Relaxed structures: amorphous Co72Ta12B11Fe5

A learned potential made each cell by melting and quenching, and DFT then relaxed it at 0 K.

A cell of the glass, with its volume free (B11Co71Fe5Ta12), relaxed in r2SCAN:
99
Lattice="10.3242 0 0 0 10.3242 0 0 0 10.3242" pbc="T T T"
Co 1.88 5.936 0.001
Fe 8.298 8.611 0.084
Co 9.432 2.497 0.151
Ta 0.299 9.506 0.49
Co 8.06 0.687 0.744
Co 3.676 4.383 0.681
Co 4.231 6.651 0.721
Co 5.573 0.785 0.812
Co 2.912 2.056 0.87
Co 9.749 7.029 1.032
Co 4.816 8.867 0.96
Co 7.001 2.934 1.091
Co 1.012 3.553 1.193
Co 2.776 9.915 1.353
Co 6.947 6.738 1.51
B 0.589 5.506 1.551
Ta 8.571 4.769 1.727
Co 1.667 7.726 1.731
Co 0.684 1.202 1.794
Co 6.876 9.31 1.923
Co 4.967 2.559 2.142
Co 2.443 5.693 2.359
Co 8.937 2.154 2.521
Ta 5.246 5.088 2.628
B 0.141 8.477 2.692
Co 9.053 10.039 2.7
Co 2.931 3.532 2.772
Co 3.762 7.715 2.82
Fe 2.789 1.266 3.047
Co 8.507 7.716 2.959
Co 6.733 1.102 3.066
B 1.134 2.715 3.063
Co 4.731 10.128 3.248
Co 0.023 6.201 3.363
Co 5.947 7.791 3.376
Co 7.039 3.416 3.647
Co 2.138 9.32 3.601
Co 9.912 3.744 3.841
B 1.475 4.722 3.856
Fe 7.354 5.87 4.016
Ta 0.382 0.823 4.34
Co 3.506 4.972 4.474
B 4.753 6.556 4.538
Ta 4.585 2.676 4.615
Co 10.164 8.604 4.589
Ta 2.012 7.005 4.779
Ta 7.568 9.28 4.833
Co 8.195 1.553 4.863
Co 1.882 2.993 4.945
Co 4.193 8.553 5.134
Co 3.207 0.636 5.193
Co 8.922 6.826 5.393
Co 5.587 0.481 5.524
Co 8.279 4.181 5.595
Co 5.817 4.784 5.607
Co 0.413 5.059 5.669
Co 6.303 7.24 5.718
Co 10.054 2.573 6.014
Co 1.721 9.33 5.96
Co 6.401 2.591 6.371
Co 3.991 6.165 6.425
B 7.505 5.891 6.522
Co 9.822 10.109 6.512
Co 3.152 4.016 6.652
Co 0.334 7.584 6.77
B 8.289 2.55 6.924
B 1.181 3.642 6.945
Co 7.692 0.501 7.034
B 4.637 7.861 7.037
Co 6.097 9.068 7.15
Ta 1.646 1.337 7.178
Co 3.769 9.858 7.171
Co 4.208 1.954 7.283
Co 2.578 7.709 7.52
B 5.673 0.636 7.619
Co 9.367 5.719 7.565
Ta 8.329 8.166 7.709
Co 1.459 5.605 7.779
Co 7.458 4.346 7.886
Co 6.035 6.394 7.935
Co 5.068 4.095 7.98
Fe 9.805 3.293 8.26
Co 1.007 9.423 8.32
Co 3.76 5.859 8.84
Co 9.256 0.395 8.863
Ta 7.047 2.121 8.983
Co 4.502 8.333 8.953
Ta 2.306 3.494 9.063
Co 0.183 7.286 9.132
Co 6.583 9.911 9.335
Ta 3.655 0.48 9.398
Co 8.179 6.187 9.598
Co 1.107 1.374 9.751
B 8.185 4.072 9.812
Co 4.821 2.754 9.896
Co 10.172 4.918 9.891
Co 6.324 7.555 9.865
Co 2.474 8.211 9.895
Fe 6.137 4.924 10.139

A cell of the glass, with its volume free (B11Co73Fe5Ta12), relaxed in r2SCAN:
101
Lattice="10.3951 0 0 0 10.3951 0 0 0 10.3951" pbc="T T T"
Co 9.067 9.829 0.071
Co 9.804 5.142 0.18
Co 9.546 7.433 0.173
Co 1.798 4.131 0.253
Co 5.316 1.289 0.353
Co 1.327 1.711 0.46
Co 3.326 0.21 0.698
B 5.511 3.49 0.817
Co 3.477 5.906 0.912
Co 7.383 7.942 0.912
Ta 1.049 9.157 0.938
Co 7.675 3.609 0.975
Co 7.456 1.05 1.122
Co 3.596 2.602 1.353
Co 6.213 5.74 1.426
B 2.436 7.472 1.477
Co 4.876 7.757 1.682
Co 10.023 3.494 1.842
Ta 9.848 0.918 1.986
Fe 0.724 6.069 2.039
Co 8.576 5.984 2.092
Co 5.813 9.979 2.138
Co 9.45 8.351 2.282
Co 4.523 4.477 2.445
Co 5.868 2.304 2.488
Co 3.121 9.106 2.492
Co 1.946 1.056 2.663
Ta 1.948 3.754 2.945
Co 4.139 0.778 3.149
Co 6.937 7.855 3.069
Co 7.976 10.028 3.1
Co 8.177 2.194 3.181
Co 3.036 6.446 3.162
Ta 6.883 4.4 3.464
Co 1.225 7.997 3.479
B 4.238 2.844 3.574
B 9.876 6.764 3.734
Co 5.245 6.42 3.781
Co 0.169 2.167 4.03
Co 4.847 8.842 4.034
Co 0.38 10.141 3.966
Ta 9.651 4.479 4.242
Co 7.789 6.442 4.627
Co 9.234 8.523 4.566
Ta 6.272 0.76 4.682
Co 3.685 4.59 4.662
Co 1.365 5.85 4.739
Co 2.703 9.995 4.698
B 8.01 2.648 5.073
Co 3.447 1.929 5.234
Co 5.718 3.044 5.179
Co 7.073 8.869 5.196
Co 8.864 0.517 5.258
Co 3.118 7.486 5.388
Co 1.621 3.547 5.554
Fe 5.62 5.349 5.846
Co 9.748 6.662 5.911
Co 0.983 1.217 5.982
Co 5.345 7.591 5.99
Co 7.828 4.4 6.208
Co 4.534 9.776 6.218
Co 9.645 2.705 6.31
B 2.67 5.373 6.294
Ta 0.898 9.019 6.254
Co 7.414 1.953 6.886
Fe 0.175 4.717 6.903
Co 8.91 8.767 6.89
Co 4.094 3.786 6.97
Co 5.081 1.552 7.129
B 2.367 2.532 7.076
B 6.171 3.477 7.095
Co 2.753 0.519 7.153
Co 1.495 6.757 7.174
Fe 6.802 9.93 7.239
Ta 7.394 6.823 7.272
Co 3.917 6.297 7.795
Co 2.932 8.572 7.829
Ta 9.467 0.605 7.942
Co 2.235 4.481 8.131
Co 6.044 5.066 8.198
Co 5.323 8.319 8.188
Co 9.654 6.374 8.36
Co 0.744 2.493 8.455
Ta 8.455 3.708 8.64
Co 0.168 8.584 8.735
Co 4.412 10.373 8.798
B 0.424 4.531 8.982
Co 7.857 8.556 9.019
Fe 5.901 2.756 9.061
Co 1.622 10.381 9.101
Co 7.164 0.745 9.194
Ta 3.244 2.234 9.219
Co 4.255 4.528 9.726
Ta 1.599 6.59 9.725
Co 5.475 6.82 9.838
Co 7.741 6.013 9.891
Co 9.238 1.797 10.113
B 6.373 4.548 10.086
B 0.03 3.267 10.194
Co 3.489 8.347 10.163
Co 5.895 9.373 10.296

A cell of the glass, with its volume free (B11Co71Fe5Ta12), relaxed in r2SCAN:
99
Lattice="10.3193 0 0 0 10.3193 0 0 0 10.3193" pbc="T T T"
Ta 4.208 4.915 0.312
Ta 5.735 2.392 0.627
Co 6.691 4.686 0.649
Co 6.22 7.12 0.639
Co 4.892 8.873 0.557
Co 9.133 0.657 0.696
Co 3.872 0.588 0.829
Co 1.897 6.126 0.902
Ta 2.278 8.658 1.017
Co 10.313 7.392 1.199
Co 8.381 8.798 1.183
Co 6.506 0.124 1.43
Fe 8.336 6.194 1.394
Co 2.971 2.78 1.548
Co 8.211 2.765 1.562
Co 0.24 1.847 2.097
Ta 0.245 4.502 2.072
B 5.863 5.812 2.134
Co 4.007 6.971 2.256
Co 0.297 9.576 2.31
Co 2.281 0.671 2.568
Co 4.702 1.407 2.732
Co 2.678 4.902 2.747
Co 4.172 9.374 2.723
Fe 5.112 3.92 2.761
Ta 6.574 8.001 2.908
Co 7.507 4.739 3.056
Ta 8.459 0.212 3.229
Co 6.78 2.239 3.249
Co 1.179 6.848 3.193
Co 9.012 7.855 3.362
B 3.537 2.682 3.562
Fe 1.572 2.827 3.847
Co 5.947 10.301 3.941
Co 9.43 5.75 3.965
Co 5.311 5.857 4.122
Co 2.086 8.838 4.068
Ta 9.184 2.9 4.178
Co 0.648 0.773 4.335
Co 3.599 4.298 4.705
Co 4.849 8.226 4.718
Co 3.064 6.606 4.843
Ta 3.372 0.514 4.86
Co 1.123 4.809 4.936
Co 10.141 8.999 4.971
Co 5.015 2.339 5.064
Co 6.872 3.886 5.135
Co 7.331 6.455 5.098
Co 7.617 8.999 5.237
Co 7.121 1.287 5.367
B 8.955 7.479 5.793
Co 9.186 0.642 5.964
Co 9.237 4.753 6.006
Co 2.55 2.692 6.136
Ta 0.934 7.144 6.193
B 2.642 5.118 6.309
Co 3.185 8.643 6.254
Co 5.472 10.04 6.269
Co 0.153 2.687 6.35
Co 4.911 4.247 6.533
Co 5.195 6.604 6.482
Ta 1.224 0.131 6.824
Co 8.059 2.611 6.946
Co 7.139 5.013 7.148
Co 7.251 7.787 7.218
Co 5.848 1.84 7.408
B 4.031 2.619 7.532
Fe 9.454 8.855 7.508
Co 7.476 10.293 7.546
Co 3.523 0.641 7.626
Fe 0.957 4.836 7.631
Co 2.911 6.635 7.619
Co 9.173 6.273 7.741
Co 3.229 4.299 8.187
Ta 4.83 8.454 8.169
Co 1.518 2.48 8.263
B 4.644 5.724 8.263
Co 9.763 1.127 8.365
Co 9.23 3.839 8.375
Co 2.175 8.906 8.461
Co 5.749 3.81 8.781
Co 6.417 6.311 8.9
Co 0.873 7.157 9.047
Co 5.413 0.461 9.244
B 8.666 9.944 9.25
B 2.174 5.634 9.307
Co 7.603 1.556 9.389
Co 3.719 2.36 9.478
B 8.085 5.213 9.512
B 3.502 9.933 9.49
Co 8.623 7.451 9.585
Co 6.935 9.066 9.581
B 7.799 3.484 9.872
Co 3.661 7.129 9.864
Co 0.067 9.25 9.919
Co 10.088 5.392 10.011
Ta 1.528 0.963 10.202
Co 9.929 2.8 10.242
Co 1.758 3.8 10.216

A cell of the glass, with its volume free (B11Co73Fe5Ta12), relaxed in r2SCAN:
101
Lattice="10.4104 0 0 0 10.4104 0 0 0 10.4104" pbc="T T T"
Co 5.256 5.791 0.117
Ta 7.199 7.671 0.178
Co 3.636 4.193 0.277
Ta 1.841 7.974 0.317
Ta 1.605 2.403 0.464
Co 1.64 5.241 0.498
Co 8.507 10.044 0.622
Fe 9.67 5.901 0.687
Co 4.676 8.134 0.682
B 9.833 3.453 0.832
Co 7.343 5.27 0.837
Co 2.976 10.236 0.931
Co 4.184 1.965 1.022
Co 0.501 10.335 1.154
Co 3.576 6.18 1.613
Co 10.047 8.148 1.677
Ta 6.955 1.531 1.787
Co 5.629 4.058 2.03
Co 9.721 1.8 2.092
Co 6.415 9.26 2.068
B 8.175 8.493 2.176
Co 8.227 3.71 2.255
Co 0.349 4.462 2.272
Co 5.806 6.578 2.405
Co 4.668 0.172 2.615
Co 8.322 6.537 2.573
Co 1.554 6.699 2.574
Co 2.487 1.203 2.731
Ta 2.831 3.895 2.739
Co 1.78 9.144 2.733
Co 3.924 8.249 2.889
B 10.148 6.191 3.107
Co 8.956 10.125 3.067
Co 4.739 2.273 3.421
Co 0.803 2.732 3.694
Co 10.263 8.225 4.008
B 5.471 9.176 4
Co 6.936 0.254 4.126
Co 9.376 4.315 4.129
Co 7.065 5.356 4.102
Co 3.356 6.195 4.093
Co 7.413 8.15 4.051
Co 4.851 4.578 4.165
Ta 0.803 0.297 4.424
Co 6.744 3.028 4.355
Co 3.354 9.955 4.597
Ta 8.857 1.841 4.662
Co 1.105 5.416 4.694
Co 5.359 7.216 4.705
Co 2.114 7.906 4.872
Co 2.945 2.107 4.969
Co 9.164 6.444 4.974
Co 5.122 0.788 5.215
B 0.414 7.09 5.736
Ta 8.684 9.421 5.778
Co 3.174 4.532 5.936
Co 5.108 2.828 6.112
Ta 0.82 3.053 6.09
Co 8.184 4.108 6.11
Fe 6.069 9.065 6.139
Co 5.71 4.997 6.236
B 2.919 9.047 6.296
Ta 7.382 6.694 6.447
Fe 0.796 9.06 6.602
Co 7.175 1.204 6.695
Co 2.138 0.537 6.758
Co 10.076 0.819 6.827
Ta 4.138 6.947 6.819
Co 10.13 5.192 6.932
Co 1.735 6.729 7.129
Co 3.225 2.453 7.346
Co 4.425 10.301 7.252
Co 9.672 7.514 7.375
Co 9.082 2.668 7.803
Co 6.868 3.547 7.868
Co 7.515 8.397 8.162
Co 2.766 8.784 8.207
B 6.466 10.181 8.153
Co 5.297 1.75 8.335
Co 1.079 2.045 8.412
Co 4.68 4.357 8.356
Ta 2.166 4.474 8.405
Co 5.986 6.395 8.425
B 0.956 8.114 8.499
Co 8.821 10.221 8.518
Co 5.252 8.527 8.714
Co 8.454 5.804 8.867
Co 0.51 6.266 9.086
Fe 0.799 10.232 9.103
Co 3.091 0.775 9.171
Co 7.364 1.356 9.335
Co 10.301 4.003 9.333
Co 3.397 6.577 9.301
B 3.722 2.699 9.392
B 6.699 4.822 9.401
Fe 9.621 8.252 9.715
B 3.771 9.314 9.779
Co 8.156 3.46 10.047
Co 9.674 1.602 10.07
Co 5.823 3.151 10.231
Co 5.508 0.11 10.307
